Relaxed structures from a DFT study of B at the coincidence interface of Ir(111) with β-Si3N4(0001)

They can include metastable forms and reference structures, such as a clean host or a free molecule. Learned potentials proposed many of the starting structures, and made any amorphous part.

A periodic cell (BIr125N96Si72), relaxed in r2SCAN with the first 67 atoms held:
294
Lattice="13.5935 0 0 -6.7967 11.7723 0 -0.6622 -0.2067 22.9038" pbc="T T T"
Ir -0.175 1.789 1.442
Ir 5.171 1.795 1.435
Ir 10.735 1.868 1.389
Ir 0.954 4.197 1.37
Ir -2.969 6.338 1.383
Ir -3.002 11.196 1.44
Ir -0.253 11.193 1.434
Ir 9.219 4.051 1.47
Ir 7.773 6.46 1.53
Ir -0.32 6.565 1.455
Ir 2.485 6.605 1.521
Ir 5.256 11.116 1.526
Ir -1.621 4.132 1.635
Ir 3.691 4.161 1.587
Ir 6.486 4.155 1.584
Ir -4.312 8.729 1.578
Ir 1.13 8.877 1.57
Ir 3.842 8.855 1.643
Ir -5.702 11.151 1.582
Ir 2.544 11.29 1.57
Ir 2.469 1.737 1.694
Ir 7.839 1.787 1.68
Ir 5.148 6.513 1.658
Ir 6.515 8.815 1.656
Ir -1.596 8.893 1.679
Si 2.797 -0.15 20.997
N 4.523 0.003 20.964
N 11.264 1.145 21
N 2.027 1.412 20.97
N 6.979 1.462 20.963
Si 5.244 1.575 20.997
N 0.154 5.288 21.009
N 8.917 5.367 21.014
N -2.249 8.92 20.965
N 1.953 9.21 21.017
N 6.962 9.413 21.047
Si -1.275 10.36 20.984
Si -1.239 2.528 21.108
Si 9.57 3.732 21.108
N 4.636 4.958 21.062
Si -1.589 5.54 21.111
Si 5.614 6.447 21.135
Si 2.742 7.613 21.112
Si 5.185 9.518 21.121
N -2.284 3.933 21.216
N 4.514 7.858 21.194
N 8.872 -0.081 22.366
Si 10.645 0.282 22.378
Si 7.887 1.444 22.43
Si 1.595 2.211 22.436
N 4.719 2.359 22.413
N 2.426 3.825 22.381
Si 4.23 4.003 22.446
Si 1.222 5.179 22.379
Si 8.481 6.345 22.387
N 6.786 6.453 22.375
N 2.162 6.594 22.355
N -4.546 8.063 22.375
Si -2.733 8.147 22.429
Si -5.604 9.538 22.435
Si 1.342 10.043 22.408
N -0.333 10.408 22.403
N 4.593 10.528 22.363
N -4.419 10.777 22.409
N -0.151 2.511 22.5
N 9.013 2.805 22.5
N -2.12 6.487 22.5
Ir 11.996 1.019 3.634
Ir 1.085 5.683 3.63
Ir 9.288 5.677 3.643
Ir 3.874 0.965 3.738
Ir 6.51 0.965 3.747
Ir 5.164 3.331 3.748
Ir -4.307 10.384 3.741
Ir 1.124 10.437 3.744
Ir -1.603 10.466 3.732
Ir 1.094 0.983 3.802
Ir 9.293 1.026 3.806
Ir -0.241 3.331 3.783
Ir 2.448 3.327 3.826
Ir 7.922 3.356 3.786
Ir 10.637 3.355 3.81
Ir -1.598 5.688 3.779
Ir 3.789 5.692 3.773
Ir 6.543 5.668 3.78
Ir -2.949 8.022 3.802
Ir -0.238 8.042 3.767
Ir 7.922 8.018 3.759
Ir 2.452 8.067 3.762
Ir 5.184 8.052 3.824
Ir 3.852 10.447 3.755
Ir 6.579 10.418 3.789
Ir 7.935 0.209 5.936
Ir -1.582 7.245 5.95
Ir -4.33 7.251 5.938
Ir 1.149 7.252 5.947
Ir -2.961 9.613 5.94
Ir -0.234 9.614 5.946
Ir -0.245 0.179 6.023
Ir 2.476 0.192 5.978
Ir 5.213 0.193 6.009
Ir 10.662 0.194 5.965
Ir -1.596 2.528 5.969
Ir 1.108 2.533 5.996
Ir 3.843 2.53 5.973
Ir 6.576 2.546 5.974
Ir 9.291 2.566 6.008
Ir -2.963 4.918 5.979
Ir -0.224 4.888 5.952
Ir 2.483 4.904 5.966
Ir 5.182 4.883 5.968
Ir 7.912 4.924 5.984
Ir 6.556 7.249 5.996
Ir 3.833 7.258 5.99
Ir -5.661 9.609 5.966
Ir 2.494 9.624 5.966
Ir 5.221 9.618 5.987
Ir -0.216 6.456 8.111
Ir -1.587 8.816 8.125
Ir 1.132 8.802 8.117
Ir -2.934 11.151 8.14
Ir -0.241 1.736 8.247
Ir 2.505 1.729 8.229
Ir 5.227 1.753 8.179
Ir 7.949 1.765 8.202
Ir 10.681 1.777 8.211
Ir -1.575 4.128 8.155
Ir 1.123 4.106 8.189
Ir 3.838 4.092 8.175
Ir 6.58 4.102 8.183
Ir 9.296 4.133 8.213
Ir 2.455 6.398 8.211
Ir 5.203 6.434 8.175
Ir -2.994 6.512 8.179
Ir 7.946 6.475 8.21
Ir -4.296 8.812 8.188
Ir 3.833 8.808 8.176
Ir 6.569 8.821 8.215
Ir -5.659 11.195 8.231
Ir -0.136 11.211 8.166
Ir 2.528 11.176 8.168
Ir 5.244 11.16 8.258
Ir -1.631 5.809 10.237
Ir -1.434 10.397 10.213
Ir 9.35 0.947 10.328
Ir 2.484 3.312 10.334
Ir -0.236 7.999 10.299
Ir 5.175 7.984 10.321
Ir 3.96 0.888 10.39
Ir -0.218 3.249 10.407
Ir 5.254 3.254 10.398
Ir 7.994 3.342 10.423
Ir 10.71 3.413 10.395
Ir 3.863 5.501 10.444
Ir 6.574 5.668 10.401
Ir 2.526 7.859 10.362
Ir 7.964 8.046 10.351
Ir 3.925 10.346 10.438
Ir -4.296 10.422 10.368
Ir 1.265 10.373 10.356
Ir 11.965 0.918 10.497
Ir 1.183 1.032 10.489
Ir 6.752 0.958 10.479
Ir 9.248 5.78 10.495
Ir 6.662 10.338 10.494
Ir 0.992 5.57 10.634
Ir -2.874 8.207 10.611
B 1.118 8.558 11.692
Si 5.137 1.873 12.425
N 1.586 9.601 12.405
N 4.279 0.251 12.494
N 11.484 1.103 12.514
N 1.675 1.287 12.491
N 6.771 1.374 12.515
Si -1.237 2.581 12.491
Si 9.337 3.798 12.452
N -2.438 3.889 12.493
N 0.108 5.42 12.532
N 8.979 5.461 12.53
Si -1.618 5.556 12.503
Si 5.752 6.348 12.457
Si 3.193 6.937 12.456
N 4.742 7.869 12.453
N -2.404 8.977 12.523
Si 5.09 9.61 12.457
N 6.826 9.602 12.472
Si -1.496 10.457 12.502
Si -4.243 11.589 12.463
N 4.218 5.441 12.627
N 8.975 0.127 13.782
Si 10.749 0.259 13.817
Si 7.891 1.498 13.807
Si 1.412 2.342 13.815
N 2.161 3.955 13.776
N -4.658 7.933 13.804
Si -5.69 9.374 13.808
N -0.295 2.632 13.942
N 4.666 2.682 13.885
N 8.894 2.936 13.884
Si 3.87 4.234 13.885
Si 1.123 5.382 13.874
Si 8.338 6.301 13.866
N 6.585 6.361 13.946
N -2.141 6.468 13.904
N 2.192 6.812 13.872
Si -2.898 8.078 13.864
Si 1.348 10.355 13.877
N 4.57 10.389 13.916
N -0.414 10.483 13.889
N -4.619 10.739 13.921
N 1.896 9.359 15.245
Si 2.659 -0.115 15.302
N 4.415 0.095 15.275
N 11.261 1.094 15.294
N 1.934 1.498 15.274
N 6.925 1.517 15.287
Si 5.165 1.714 15.285
Si -1.311 2.544 15.334
Si 9.476 3.793 15.306
N -2.353 3.975 15.293
N 4.438 5.046 15.335
N 0.144 5.438 15.325
N 8.792 5.417 15.321
Si -1.627 5.598 15.329
Si 5.505 6.457 15.329
Si 2.664 7.748 15.263
N 4.446 7.895 15.25
N -2.357 8.937 15.317
N 6.921 9.343 15.283
Si 5.16 9.52 15.306
Si -1.364 10.409 15.325
N 8.985 0.042 16.711
Si 10.755 0.225 16.721
Si 7.945 1.484 16.703
Si 1.472 2.361 16.717
N 4.7 2.558 16.741
N 8.987 2.924 16.743
N 2.197 3.985 16.732
Si 1.159 5.426 16.734
Si 8.275 6.267 16.743
N 2.179 6.881 16.719
N -4.609 7.891 16.736
Si -2.844 8.073 16.741
Si -5.657 9.325 16.714
Si 1.46 10.194 16.718
N -0.308 10.371 16.723
N -4.633 10.778 16.727
N -0.296 2.522 16.76
Si 3.961 4.169 16.76
N 6.504 6.439 16.761
N -2.099 6.456 16.773
N 4.689 10.375 16.755
N 4.473 0.035 18.141
N 1.973 1.474 18.142
N 1.976 9.309 18.144
Si 2.705 -0.151 18.15
N 11.29 1.068 18.162
N 6.973 1.491 18.151
Si 5.199 1.658 18.153
Si -1.274 2.515 18.203
Si 9.514 3.77 18.188
N -2.314 3.953 18.219
N 4.496 5.008 18.2
N 0.176 5.42 18.176
N 8.771 5.381 18.17
Si -1.592 5.575 18.201
Si 5.528 6.454 18.212
Si 2.717 7.694 18.172
N 4.48 7.882 18.2
N -2.309 8.916 18.168
N 6.961 9.335 18.172
Si 5.193 9.504 18.191
Si -1.281 10.371 18.161
N 9.034 0.013 19.625
Si 10.799 0.205 19.592
Si 7.998 1.462 19.568
Si 1.506 2.33 19.587
N -0.266 2.494 19.637
N 4.728 2.511 19.597
N 9.027 2.91 19.632
N 2.238 3.954 19.648
Si 4.019 4.131 19.63
Si 1.187 5.389 19.595
Si 8.304 6.239 19.608
N 6.545 6.442 19.632
N 2.236 6.815 19.607
N -4.578 7.867 19.643
Si -2.806 8.039 19.59
Si -5.623 9.322 19.602
Si 1.507 10.157 19.59
N -0.251 10.347 19.569
N 4.709 10.357 19.629
N -4.575 10.749 19.581
N -2.065 6.424 19.65

A periodic cell (BIr124N96Si72), relaxed in r2SCAN with the first 67 atoms held:
293
Lattice="13.5935 0 0 -6.7967 11.7723 0 -0.6622 -0.2067 22.9038" pbc="T T T"
Ir -0.175 1.789 1.442
Ir 5.171 1.795 1.435
Ir 10.735 1.868 1.389
Ir 0.954 4.197 1.37
Ir -2.969 6.338 1.383
Ir -3.002 11.196 1.44
Ir -0.253 11.193 1.434
Ir 9.219 4.051 1.47
Ir 7.773 6.46 1.53
Ir -0.32 6.565 1.455
Ir 2.485 6.605 1.521
Ir 5.256 11.116 1.526
Ir -1.621 4.132 1.635
Ir 3.691 4.161 1.587
Ir 6.486 4.155 1.584
Ir -4.312 8.729 1.578
Ir 1.13 8.877 1.57
Ir 3.842 8.855 1.643
Ir -5.702 11.151 1.582
Ir 2.544 11.29 1.57
Ir 2.469 1.737 1.694
Ir 7.839 1.787 1.68
Ir 5.148 6.513 1.658
Ir 6.515 8.815 1.656
Ir -1.596 8.893 1.679
Si 2.797 -0.15 20.997
N 4.523 0.003 20.964
N 11.264 1.145 21
N 2.027 1.412 20.97
N 6.979 1.462 20.963
Si 5.244 1.575 20.997
N 0.154 5.288 21.009
N 8.917 5.367 21.014
N -2.249 8.92 20.965
N 1.953 9.21 21.017
N 6.962 9.413 21.047
Si -1.275 10.36 20.984
Si -1.239 2.528 21.108
Si 9.57 3.732 21.108
N 4.636 4.958 21.062
Si -1.589 5.54 21.111
Si 5.614 6.447 21.135
Si 2.742 7.613 21.112
Si 5.185 9.518 21.121
N -2.284 3.933 21.216
N 4.514 7.858 21.194
N 8.872 -0.081 22.366
Si 10.645 0.282 22.378
Si 7.887 1.444 22.43
Si 1.595 2.211 22.436
N 4.719 2.359 22.413
N 2.426 3.825 22.381
Si 4.23 4.003 22.446
Si 1.222 5.179 22.379
Si 8.481 6.345 22.387
N 6.786 6.453 22.375
N 2.162 6.594 22.355
N -4.546 8.063 22.375
Si -2.733 8.147 22.429
Si -5.604 9.538 22.435
Si 1.342 10.043 22.408
N -0.333 10.408 22.403
N 4.593 10.528 22.363
N -4.419 10.777 22.409
N -0.151 2.511 22.5
N 9.013 2.805 22.5
N -2.12 6.487 22.5
Ir 11.986 1.027 3.639
Ir 1.075 5.694 3.631
Ir 9.279 5.689 3.644
Ir 3.866 0.971 3.738
Ir 6.498 0.971 3.74
Ir -4.328 10.393 3.743
Ir 1.112 10.446 3.738
Ir -1.618 10.469 3.736
Ir 1.076 0.992 3.799
Ir 9.285 1.038 3.801
Ir -0.251 3.346 3.782
Ir 2.429 3.339 3.837
Ir 5.152 3.345 3.75
Ir 7.915 3.365 3.792
Ir 10.627 3.368 3.801
Ir -1.611 5.699 3.782
Ir 3.778 5.712 3.781
Ir 6.529 5.686 3.78
Ir -2.965 8.034 3.807
Ir -0.247 8.049 3.77
Ir 7.908 8.03 3.766
Ir 2.439 8.079 3.768
Ir 5.173 8.076 3.842
Ir 6.556 10.424 3.799
Ir 3.841 10.458 3.758
Ir 7.913 0.229 5.933
Ir 6.531 2.576 5.948
Ir -4.357 7.268 5.946
Ir -0.259 9.636 5.949
Ir -0.274 0.205 6.022
Ir 2.442 0.213 5.977
Ir 5.172 0.221 5.989
Ir 10.642 0.207 5.982
Ir -1.615 2.549 5.966
Ir 1.086 2.558 6.013
Ir 3.814 2.558 5.978
Ir 9.268 2.595 5.991
Ir -2.982 4.936 5.976
Ir -0.239 4.918 5.967
Ir 2.457 4.936 5.969
Ir 5.154 4.912 5.973
Ir 7.886 4.945 5.985
Ir -1.602 7.26 5.954
Ir 1.131 7.276 5.974
Ir 3.801 7.276 6.002
Ir 6.53 7.268 6.013
Ir -5.693 9.631 5.977
Ir -2.987 9.628 5.951
Ir 2.464 9.642 5.97
Ir 5.187 9.639 6.029
Ir 7.902 1.818 8.146
Ir -0.246 6.492 8.134
Ir -1.619 8.826 8.115
Ir 1.102 8.846 8.139
Ir -2.97 11.182 8.128
Ir 2.498 11.221 8.143
Ir -0.174 11.262 8.141
Ir -0.268 1.767 8.243
Ir 2.483 1.756 8.234
Ir 5.196 1.789 8.175
Ir 10.657 1.796 8.19
Ir -1.595 4.132 8.167
Ir 3.803 4.138 8.182
Ir 6.55 4.131 8.181
Ir 1.106 4.152 8.202
Ir 9.271 4.157 8.213
Ir -3.032 6.535 8.189
Ir 5.156 6.476 8.193
Ir 7.909 6.507 8.228
Ir -4.335 8.831 8.203
Ir 3.797 8.841 8.196
Ir 6.517 8.85 8.238
Ir -5.723 11.229 8.241
Ir 2.428 6.494 8.343
Ir 5.183 11.206 8.348
Ir -1.664 5.822 10.243
Ir -1.466 10.408 10.17
Ir 9.334 0.997 10.294
Ir 2.462 3.339 10.335
Ir -0.28 8.035 10.288
Ir 5.092 8.015 10.348
Ir -4.328 10.445 10.349
Ir 1.174 10.37 10.35
Ir 3.949 0.904 10.404
Ir 6.727 0.98 10.433
Ir -0.257 3.248 10.394
Ir 5.228 3.285 10.405
Ir 7.975 3.351 10.403
Ir 10.704 3.421 10.377
Ir 6.536 5.692 10.389
Ir 7.906 8.069 10.402
Ir 1.188 1.049 10.47
Ir 3.819 5.558 10.469
Ir 9.218 5.793 10.495
Ir 6.63 10.357 10.474
Ir 0.971 5.611 10.584
Ir -2.923 8.204 10.566
Ir 2.303 7.96 10.665
Ir 3.831 10.393 10.688
B 10.89 0.489 11.458
N 2.142 9.641 11.978
Si 5.17 1.817 12.414
Si -1.199 2.524 12.435
Si 9.352 3.743 12.442
N 6.914 9.478 12.439
Si -1.445 10.374 12.438
N 4.317 0.185 12.491
N 1.683 1.224 12.475
N 6.803 1.32 12.504
N -2.423 3.821 12.485
N 0.132 5.382 12.517
N 8.987 5.406 12.524
Si -1.597 5.485 12.491
Si 5.773 6.315 12.469
Si 3.218 6.895 12.519
N 4.764 7.833 12.486
N -2.343 8.886 12.48
Si 5.182 9.555 12.499
Si -4.213 11.536 12.452
N 11.494 1.028 12.586
N 4.245 5.401 12.646
N 9.042 0.032 13.745
Si 1.524 10.201 13.653
N -0.264 10.315 13.748
Si 7.933 1.411 13.785
Si 1.436 2.278 13.806
N 2.184 3.893 13.762
N -4.606 7.874 13.805
Si -2.846 8.009 13.837
Si -5.63 9.31 13.815
Si 10.803 0.186 13.936
N -0.28 2.552 13.919
N 4.702 2.627 13.876
N 8.931 2.861 13.876
Si 3.898 4.176 13.882
Si 1.142 5.321 13.868
Si 8.372 6.248 13.866
N 6.62 6.317 13.95
N -2.116 6.396 13.893
N 2.222 6.731 13.913
N -4.574 10.683 13.915
N 4.677 10.344 13.961
N 4.508 0.012 15.215
N 1.981 9.296 15.151
Si -1.247 10.322 15.235
N 11.301 1.056 15.347
N 1.986 1.439 15.268
N 6.976 1.444 15.272
Si 5.218 1.654 15.266
Si -1.272 2.509 15.33
Si 9.503 3.737 15.298
N -2.326 3.923 15.289
N 4.475 4.99 15.33
N 0.168 5.374 15.323
N 8.822 5.364 15.32
Si -1.601 5.544 15.323
Si 5.546 6.397 15.333
Si 2.715 7.678 15.274
N 4.493 7.836 15.269
N -2.285 8.878 15.275
N 6.976 9.287 15.291
Si 5.22 9.456 15.341
Si -4.064 11.595 15.288
Si 1.517 10.149 16.643
N 9.032 -0.002 16.691
Si 7.983 1.437 16.698
Si 1.51 2.314 16.708
N 4.737 2.505 16.72
N 9.014 2.883 16.745
N 2.23 3.94 16.724
Si 1.186 5.38 16.734
Si 8.313 6.229 16.739
N 2.204 6.84 16.729
N -4.562 7.853 16.727
Si -2.796 8.038 16.716
Si -5.608 9.286 16.721
N -0.249 10.311 16.669
N -4.576 10.737 16.724
Si 10.795 0.182 16.759
N -0.26 2.487 16.756
Si 3.995 4.12 16.753
N -2.068 6.417 16.76
N 6.541 6.397 16.765
N 4.729 10.333 16.77
N 4.509 0.004 18.117
N 2 1.444 18.145
N 7.002 1.456 18.142
Si 5.228 1.627 18.145
N -2.273 8.889 18.144
N 2.003 9.287 18.112
Si -1.241 10.339 18.12
Si -4.057 11.592 18.148
N 11.318 1.045 18.178
Si -1.248 2.494 18.199
Si 9.534 3.743 18.187
N -2.293 3.928 18.214
N 4.521 4.975 18.19
N 0.197 5.39 18.173
N 8.796 5.356 18.174
Si -1.571 5.551 18.198
Si 5.553 6.422 18.209
Si 2.738 7.669 18.174
N 4.505 7.851 18.205
N 6.992 9.309 18.173
Si 5.222 9.471 18.206
N 9.047 -0.003 19.618
Si 10.81 0.191 19.602
Si 8.009 1.446 19.572
Si 1.518 2.318 19.581
N -0.253 2.484 19.639
N 4.742 2.495 19.583
N 9.037 2.896 19.635
N 2.251 3.942 19.643
Si 4.032 4.117 19.626
Si 1.197 5.377 19.598
Si 8.318 6.228 19.604
N -2.051 6.414 19.64
N 6.558 6.427 19.634
N 2.244 6.805 19.61
N -4.561 7.857 19.638
Si -2.787 8.032 19.579
Si -5.606 9.31 19.609
Si 1.517 10.139 19.567
N -0.241 10.329 19.553
N 4.721 10.342 19.628
N -4.556 10.736 19.582

A periodic cell (BIr124N96Si72), relaxed in r2SCAN with the first 67 atoms held:
293
Lattice="13.5935 0 0 -6.7967 11.7723 0 -0.6622 -0.2067 22.9038" pbc="T T T"
Ir -0.175 1.789 1.442
Ir 5.171 1.795 1.435
Ir 10.735 1.868 1.389
Ir 0.954 4.197 1.37
Ir -2.969 6.338 1.383
Ir -3.002 11.196 1.44
Ir -0.253 11.193 1.434
Ir 9.219 4.051 1.47
Ir 7.773 6.46 1.53
Ir -0.32 6.565 1.455
Ir 2.485 6.605 1.521
Ir 5.256 11.116 1.526
Ir -1.621 4.132 1.635
Ir 3.691 4.161 1.587
Ir 6.486 4.155 1.584
Ir -4.312 8.729 1.578
Ir 1.13 8.877 1.57
Ir 3.842 8.855 1.643
Ir -5.702 11.151 1.582
Ir 2.544 11.29 1.57
Ir 2.469 1.737 1.694
Ir 7.839 1.787 1.68
Ir 5.148 6.513 1.658
Ir 6.515 8.815 1.656
Ir -1.596 8.893 1.679
Si 2.797 -0.15 20.997
N 4.523 0.003 20.964
N 11.264 1.145 21
N 2.027 1.412 20.97
N 6.979 1.462 20.963
Si 5.244 1.575 20.997
N 0.154 5.288 21.009
N 8.917 5.367 21.014
N -2.249 8.92 20.965
N 1.953 9.21 21.017
N 6.962 9.413 21.047
Si -1.275 10.36 20.984
Si -1.239 2.528 21.108
Si 9.57 3.732 21.108
N 4.636 4.958 21.062
Si -1.589 5.54 21.111
Si 5.614 6.447 21.135
Si 2.742 7.613 21.112
Si 5.185 9.518 21.121
N -2.284 3.933 21.216
N 4.514 7.858 21.194
N 8.872 -0.081 22.366
Si 10.645 0.282 22.378
Si 7.887 1.444 22.43
Si 1.595 2.211 22.436
N 4.719 2.359 22.413
N 2.426 3.825 22.381
Si 4.23 4.003 22.446
Si 1.222 5.179 22.379
Si 8.481 6.345 22.387
N 6.786 6.453 22.375
N 2.162 6.594 22.355
N -4.546 8.063 22.375
Si -2.733 8.147 22.429
Si -5.604 9.538 22.435
Si 1.342 10.043 22.408
N -0.333 10.408 22.403
N 4.593 10.528 22.363
N -4.419 10.777 22.409
N -0.151 2.511 22.5
N 9.013 2.805 22.5
N -2.12 6.487 22.5
Ir 11.978 1.025 3.64
Ir 1.07 5.696 3.633
Ir 3.862 0.97 3.746
Ir 6.497 0.971 3.745
Ir 5.143 3.344 3.746
Ir 9.268 5.687 3.651
Ir -4.332 10.394 3.748
Ir 1.105 10.443 3.74
Ir -1.625 10.463 3.745
Ir 1.073 0.99 3.799
Ir 9.272 1.031 3.812
Ir -0.263 3.344 3.807
Ir 2.427 3.344 3.827
Ir 7.887 3.36 3.801
Ir 10.611 3.364 3.801
Ir -1.621 5.7 3.78
Ir 3.771 5.711 3.784
Ir 6.523 5.686 3.788
Ir -2.973 8.045 3.822
Ir 7.903 8.029 3.77
Ir -0.251 8.051 3.775
Ir 2.435 8.076 3.774
Ir 5.167 8.064 3.829
Ir 6.549 10.422 3.804
Ir 3.837 10.453 3.769
Ir 7.9 0.226 5.945
Ir -0.278 0.209 6.017
Ir 2.44 0.214 5.982
Ir 5.165 0.224 6.003
Ir 10.627 0.205 5.991
Ir -1.641 2.547 5.97
Ir 1.076 2.556 6.01
Ir 3.805 2.555 5.985
Ir 6.534 2.563 5.983
Ir 9.257 2.592 6.008
Ir -2.998 4.938 5.98
Ir -0.252 4.913 5.96
Ir 2.446 4.93 5.969
Ir 5.148 4.901 5.974
Ir 7.884 4.947 5.983
Ir -4.368 7.269 5.958
Ir -1.609 7.255 5.955
Ir 1.119 7.278 5.983
Ir 3.795 7.279 6.013
Ir 6.526 7.269 6.021
Ir -5.697 9.632 5.988
Ir -2.991 9.63 5.973
Ir -0.269 9.635 5.963
Ir 2.453 9.64 5.972
Ir 5.181 9.634 6.027
Ir -0.26 6.488 8.136
Ir -1.628 8.823 8.134
Ir -2.985 11.225 8.146
Ir -0.296 1.773 8.247
Ir 2.457 1.76 8.245
Ir 5.164 1.781 8.21
Ir 7.902 1.799 8.203
Ir 10.629 1.803 8.219
Ir 3.794 4.119 8.2
Ir 6.54 4.139 8.174
Ir -1.618 4.156 8.153
Ir 1.085 4.16 8.19
Ir 9.249 4.167 8.225
Ir -3.053 6.544 8.196
Ir 5.145 6.463 8.184
Ir 1.087 8.842 8.153
Ir 3.789 8.837 8.197
Ir 6.516 8.85 8.227
Ir -5.701 11.233 8.241
Ir 2.471 11.206 8.156
Ir -0.203 11.264 8.154
Ir 2.413 6.492 8.346
Ir 7.897 6.53 8.263
Ir -4.349 8.856 8.257
Ir 5.167 11.174 8.325
Ir -1.682 5.83 10.249
Ir -1.462 10.418 10.188
Ir 9.279 1.003 10.342
Ir 2.42 3.353 10.318
Ir 5.077 7.983 10.332
Ir 1.097 1.072 10.448
Ir -0.257 3.289 10.407
Ir 5.174 3.277 10.383
Ir 7.914 3.354 10.41
Ir 10.662 3.43 10.422
Ir 6.521 5.684 10.39
Ir -0.244 8.025 10.388
Ir 1.178 10.397 10.39
Ir -4.285 10.517 10.376
Ir 6.692 0.974 10.451
Ir 11.878 0.951 10.473
Ir 3.798 5.543 10.486
Ir 9.205 5.808 10.508
Ir -2.97 8.149 10.513
Ir 7.829 8.108 10.498
Ir 6.595 10.428 10.496
Ir 0.952 5.637 10.554
Ir 2.345 7.995 10.666
Ir 3.815 10.349 10.667
B -2.606 11.521 11.284
N 2.25 9.651 11.969
Si -0.883 9.464 12.231
N 4.086 0.572 12.364
Si 5.162 1.962 12.38
N 7.017 9.315 12.351
Si 5.254 9.523 12.442
Si 2.453 -0.092 12.453
N 11.584 1.092 12.51
N 1.506 1.31 12.451
N 6.766 1.321 12.505
Si -1.184 2.583 12.503
Si 9.365 3.754 12.454
N -2.412 3.864 12.505
N 0.147 5.419 12.526
N 8.973 5.41 12.526
Si -1.575 5.508 12.505
Si 5.782 6.302 12.475
Si 3.233 6.907 12.52
N 4.791 7.822 12.473
N -2.361 8.665 12.453
N 4.249 5.41 12.654
N 9.079 0.04 13.683
N -0.149 10.075 13.692
Si 1.642 10.181 13.657
Si 10.867 0.217 13.783
Si 7.939 1.403 13.761
Si 1.426 2.338 13.819
N 2.201 3.927 13.776
N -4.606 7.854 13.844
Si -5.585 9.301 13.806
N 4.766 2.703 13.903
N 8.933 2.862 13.872
Si 3.913 4.207 13.907
Si 1.151 5.35 13.877
Si 8.362 6.233 13.881
N -2.119 6.354 13.931
N 2.236 6.758 13.916
Si -2.869 7.938 13.874
N 4.761 10.358 13.88
N -4.589 10.725 13.873
N -0.266 2.659 13.97
N 6.621 6.303 13.957
N 4.547 0.004 15.15
N 2.008 1.453 15.249
Si 5.245 1.659 15.242
N 2.083 9.315 15.167
Si -1.224 10.289 15.15
N 11.321 1.043 15.278
N 7 1.417 15.259
Si -1.277 2.505 15.347
Si 9.503 3.729 15.306
N -2.331 3.912 15.323
N 0.181 5.39 15.335
N 8.822 5.356 15.329
Si 5.56 6.408 15.344
Si 2.758 7.68 15.284
N 4.527 7.85 15.255
N -2.286 8.865 15.255
N 7.004 9.298 15.267
Si 5.248 9.475 15.301
Si -4.029 11.604 15.26
N 4.468 5.026 15.355
Si -1.59 5.521 15.35
Si 1.54 10.151 16.635
N -0.235 10.294 16.618
N 9.047 -0.001 16.673
Si 10.811 0.184 16.706
Si 7.996 1.427 16.692
Si 1.521 2.314 16.704
N 4.755 2.504 16.708
N 9.016 2.878 16.749
N 2.241 3.94 16.73
Si 1.2 5.385 16.74
Si 8.324 6.231 16.746
N 2.223 6.844 16.731
N -4.549 7.855 16.73
Si -2.783 8.037 16.716
Si -5.591 9.294 16.708
N 4.753 10.341 16.736
N -4.551 10.743 16.698
N -0.251 2.478 16.763
Si 4.008 4.121 16.758
N -2.062 6.414 16.771
N 6.555 6.405 16.773
N 4.523 0.003 18.097
N 2.01 1.442 18.14
N 7.01 1.447 18.136
Si 5.239 1.626 18.136
N -2.261 8.891 18.137
N 2.011 9.291 18.111
Si -1.224 10.339 18.088
Si -4.042 11.592 18.136
N 11.32 1.042 18.151
Si -1.243 2.488 18.2
Si 9.54 3.74 18.19
N -2.286 3.925 18.223
N 4.531 4.974 18.195
N 0.205 5.393 18.176
N 8.804 5.356 18.178
Si -1.564 5.549 18.207
Si 5.56 6.426 18.212
Si 2.748 7.675 18.176
N 4.514 7.858 18.199
N 7.004 9.319 18.158
Si 5.232 9.48 18.186
N -0.24 10.33 19.542
N 9.05 -0.002 19.615
Si 10.815 0.193 19.587
Si 8.011 1.444 19.57
Si 1.522 2.315 19.578
N -0.25 2.478 19.64
N 4.748 2.491 19.578
N 9.038 2.894 19.636
N 2.255 3.941 19.645
Si 4.038 4.114 19.626
Si 1.203 5.376 19.601
Si 8.322 6.231 19.605
N -2.047 6.417 19.643
N 6.562 6.432 19.637
N 2.25 6.806 19.61
N -4.556 7.86 19.635
Si -2.782 8.036 19.575
Si -5.603 9.314 19.604
Si 1.519 10.141 19.564
N 4.73 10.345 19.616
N -4.549 10.738 19.574
